Relaxed structures from a DFT study of a free-standing (011) film of 8 cation layers cut from non-polar orthorhombic (Pbcn) ZrO2; indexed on a 5.0 × 5.6 × 5.2 Å cell, with 2 H2O taken up on each face per 38 Å² cell

They can include metastable forms, forms that only their symmetry keeps from distorting, and reference structures, such as a clean host or a free molecule. Many lattices were held, and may come from another functional. Learned potentials proposed many of the starting structures, and made any amorphous part.

A film (8 H, 36 O and 16 Zr atoms), relaxed in r2SCAN+rVV10:
60
Lattice="5.0287 0 0 0 7.6415 0 0 0 31.3" pbc="T T F"
H 0.165 2.532 7.013
H 4.293 6.272 6.995
O 0.333 1.759 7.558
O 4.234 5.557 7.633
H 1.823 7.264 8.434
H 2.049 4.162 8.664
O 1.216 7.222 9.181
O 1.462 4.175 9.431
Zr 4.872 1.576 9.468
Zr 4.792 5.53 9.535
O 3.994 3.435 9.577
O 3.778 7.534 9.692
O 1.279 1.692 10.885
O 3.414 5.407 11.106
Zr 2.602 3.484 11.176
Zr 2.384 7.447 11.22
O 0.876 6.017 11.363
O 3.698 1.763 11.502
O 1.173 3.613 12.751
O 3.631 7.203 12.88
Zr 0.035 1.898 13.045
Zr 4.801 5.563 12.988
O 1.247 0.287 13.14
O 3.695 3.82 13.161
O 1.143 5.582 14.542
O 3.758 1.53 14.598
Zr 2.52 7.547 14.73
Zr 2.325 3.882 14.778
O 1.155 2.221 14.971
O 3.627 5.793 15.006
O 3.67 3.497 16.328
O 1.114 7.567 16.293
Zr 4.841 1.836 16.524
Zr 0.007 5.814 16.567
O 1.245 4.189 16.702
O 3.66 0.136 16.757
O 1.182 1.899 18.138
O 3.763 5.432 18.158
Zr 2.289 0.157 18.31
Zr 2.551 3.822 18.254
O 1.119 6.158 18.418
O 3.689 2.104 18.548
O 1.185 3.954 19.797
O 3.391 7.343 19.936
Zr 0.089 2.236 20.125
Zr 4.9 5.914 20.077
O 0.901 0.313 20.193
O 3.795 4.03 20.414
O 1.264 5.825 21.605
O 1.478 2.285 21.726
Zr 2.278 0.188 21.764
Zr 2.358 4.142 21.83
O 3.975 1.545 21.867
O 3.731 6.139 22.118
H 4.558 1.562 22.636
H 4.335 6.097 22.866
O 1.721 0.16 23.666
O 2.85 3.961 23.741
H 2.681 3.189 24.287
H 1.784 7.087 24.305

A film (8 H, 36 O and 16 Zr atoms), relaxed in r2SCAN+rVV10:
60
Lattice="5.0287 0 0 0 7.6415 0 0 0 32.6" pbc="T T F"
H 0.488 0.928 7.022
H 3.614 4.503 7.607
O 0.217 1.59 7.661
O 3.498 5.196 8.268
H 1.846 6.639 8.609
O 0.973 6.804 8.994
H 2.214 4.428 9.084
Zr 4.99 1.191 9.57
O 1.523 4.041 9.689
Zr 4.807 5.245 9.847
O 4.124 3.026 9.916
O 3.792 7.267 10.093
O 1.546 1.329 10.797
Zr 2.613 3.13 11.349
O 3.538 5.036 11.504
O 0.936 6.021 11.647
Zr 2.554 7.27 11.715
O 3.725 1.542 12.109
O 1.032 3.41 12.709
Zr 4.988 5.26 13.258
O 3.685 6.828 13.405
O 1.397 0.391 13.518
Zr 5.023 1.852 13.632
O 3.768 3.696 13.943
O 1.353 5.479 14.728
Zr 2.509 7.352 15.133
O 3.854 1.24 15.256
O 1.13 2.46 15.433
Zr 2.513 3.954 15.552
O 3.656 5.791 15.943
O 1.143 7.578 16.655
Zr 0.001 1.773 17.044
O 3.644 3.266 17.161
O 1.34 4.486 17.34
Zr 5.024 6.016 17.463
O 3.869 0.247 17.868
O 1.251 2.031 18.659
Zr 2.512 3.874 18.962
O 3.915 5.334 19.078
O 1.174 6.539 19.19
Zr 2.475 0.466 19.338
O 3.549 2.315 19.885
O 1.215 4.188 20.483
Zr 0.047 6.098 20.884
O 3.455 7.345 20.946
O 1.028 0.686 21.092
Zr 0.107 2.596 21.239
O 4.069 4.396 21.799
O 1.285 6.099 22.506
Zr 2.305 0.481 22.746
O 1.622 2.7 22.67
O 4.048 1.685 22.902
Zr 2.485 4.535 23.028
H 4.74 1.301 23.508
O 3.499 6.562 23.599
H 4.373 6.724 23.982
O 1.001 0.537 24.328
O 2.736 4.133 24.937
H 1.117 1.236 24.982
H 3.005 4.795 25.578

A film (8 H, 36 O and 16 Zr atoms), relaxed in r2SCAN+rVV10:
60
Lattice="5.0287 0 0 0 7.6415 0 0 0 32.3" pbc="T T F"
H 1.338 1.767 7
H 3.102 5.24 7.639
O 0.751 2.112 7.675
O 3.789 4.815 8.157
H 3.546 3.174 8.668
H 1.233 3.375 8.694
O 0.92 7.007 8.691
Zr 0.106 1.075 9.299
O 3.509 2.442 9.332
O 1.22 3.874 9.557
Zr 4.955 5.569 9.608
O 3.79 7.282 10.066
O 1.32 1.338 10.842
Zr 2.513 3.21 11.135
O 3.835 4.721 11.259
O 1.141 5.952 11.436
Zr 2.513 7.454 11.625
O 3.632 1.702 11.996
O 1.145 3.419 12.646
Zr 0.009 5.251 13.05
O 3.682 6.788 13.188
O 1.356 0.361 13.414
Zr 5.027 1.89 13.481
O 3.9 3.746 13.913
O 1.369 5.474 14.568
Zr 2.515 7.338 15.002
O 3.877 1.214 15.085
O 1.153 2.442 15.291
Zr 2.519 3.953 15.404
O 3.649 5.808 15.819
O 1.135 7.549 16.48
Zr 0.007 1.762 16.897
O 3.667 3.273 17.008
O 1.363 4.5 17.216
Zr 0 6.019 17.297
O 3.886 0.241 17.732
O 1.387 1.968 18.387
Zr 2.516 3.823 18.818
O 3.871 5.355 18.886
O 1.169 6.569 19.11
Zr 2.525 0.462 19.25
O 3.661 2.295 19.653
O 1.118 4.012 20.302
Zr 0.002 5.902 20.674
O 3.658 7.404 20.863
O 1.325 0.994 21.041
Zr 0.001 2.504 21.163
O 3.836 4.376 21.455
O 1.278 6.073 22.234
Zr 2.444 0.146 22.691
O 3.738 1.84 22.743
O 0.997 3.273 22.965
Zr 2.623 4.639 23.001
H 3.75 2.34 23.605
H 1.035 2.541 23.629
O 3.437 6.348 23.608
O 1.277 0.902 24.141
O 3.269 3.602 24.623
H 0.588 0.478 24.657
H 3.855 3.945 25.3

A film (8 H, 36 O and 16 Zr atoms), relaxed in r2SCAN+rVV10:
60
Lattice="5.0287 0 0 0 7.6415 0 0 0 31.8" pbc="T T F"
H 4.592 5.425 6.999
H 4.844 0.328 7.524
O 0.054 1.217 7.832
O 4.514 5.962 7.789
H 2.127 6.804 8.516
H 2.993 3.613 8.564
O 3.625 3.577 9.291
O 1.874 6.417 9.361
Zr 5.008 1.819 9.697
Zr 4.965 5.514 9.706
O 1.014 3.722 9.788
O 4.304 7.523 10.211
O 1.757 1.421 10.621
Zr 2.429 3.61 11.238
Zr 2.497 7.28 11.291
O 3.714 5.26 11.414
O 4.1 2.319 11.576
O 1.211 5.618 11.593
O 1.602 3.031 12.979
O 3.706 7.483 12.974
O 1.181 0.132 13.176
Zr 4.937 5.743 13.24
Zr 4.934 1.817 13.367
O 4.166 3.908 13.817
O 1.68 5.462 14.359
Zr 2.437 7.538 14.823
Zr 2.391 3.62 14.927
O 3.647 1.633 15.004
O 1.146 1.892 15.216
O 4.179 6.357 15.179
O 3.66 3.835 16.584
O 1.664 7.01 16.621
O 1.133 4.093 16.796
Zr 4.905 2.105 16.873
Zr 4.952 5.83 16.976
O 4.194 0.265 17.439
O 1.654 1.818 17.98
Zr 2.42 3.909 18.432
O 3.696 5.594 18.624
Zr 2.423 7.623 18.56
O 4.119 2.696 18.821
O 1.192 5.884 18.826
O 3.725 0.11 20.208
O 1.587 3.405 20.224
O 1.2 0.465 20.384
Zr 5.011 6.087 20.509
Zr 4.944 2.117 20.562
O 4.271 4.305 21.177
O 1.79 5.844 21.588
O 3.529 2.004 22.013
Zr 2.451 0.211 22.093
Zr 2.494 3.906 22.103
O 4.389 6.95 22.438
O 1.111 2.149 22.51
H 0.478 2.113 23.236
H 4.637 6.56 23.283
O 2.571 4.511 23.967
O 2.008 7.407 24.012
H 2.334 5.4 24.276
H 2.081 0.305 24.801

A film (8 H, 36 O and 16 Zr atoms), relaxed in r2SCAN+rVV10:
60
Lattice="5.0287 0 0 0 7.6415 0 0 0 31.9" pbc="T T F"
H 0.126 5.623 6.986
H 0.448 3 7.587
O 0.005 5.178 7.825
O 0.649 2.109 7.91
H 2.742 2.75 8.568
H 2.017 7.46 8.6
O 3.196 2.598 9.407
O 1.418 7.393 9.351
Zr 0.077 1.649 9.76
Zr 0.046 5.602 9.772
O 4.024 7.512 9.842
O 0.745 3.71 10.271
O 3.288 5.228 10.677
Zr 2.559 3.438 11.338
Zr 2.62 7.427 11.288
O 1.344 1.446 11.473
O 0.922 6.168 11.617
O 3.849 1.784 11.651
O 1.353 3.674 13.022
O 3.433 6.837 13.034
O 3.878 3.947 13.23
Zr 0.121 1.93 13.295
Zr 0.116 5.639 13.424
O 0.876 0.088 13.877
O 3.371 1.641 14.41
Zr 2.616 3.72 14.875
Zr 2.663 7.443 14.978
O 1.405 5.456 15.061
O 0.874 2.543 15.232
O 3.908 5.71 15.267
O 1.393 0.019 16.636
O 3.387 3.188 16.673
O 3.919 0.274 16.844
Zr 0.147 5.929 16.927
Zr 0.101 2.01 17.03
O 0.854 4.089 17.497
O 3.391 5.642 18.03
Zr 2.629 0.091 18.479
Zr 2.634 3.801 18.61
O 1.363 1.783 18.674
O 3.866 2.056 18.881
O 0.919 6.534 18.871
O 1.332 3.944 20.253
O 3.435 7.205 20.286
O 3.856 4.285 20.433
Zr 0.042 2.292 20.568
Zr 0.103 5.944 20.616
O 0.77 0.502 21.229
O 3.257 2.021 21.634
Zr 2.558 0.128 22.131
Zr 2.588 4.081 22.146
O 1.507 5.859 22.062
O 0.679 3.131 22.499
O 3.93 5.978 22.552
H 0.224 2.982 23.337
H 4.529 5.912 23.303
O 3.162 3.621 23.995
O 2.523 0.551 24.079
H 2.962 2.73 24.319
H 2.648 0.101 24.914
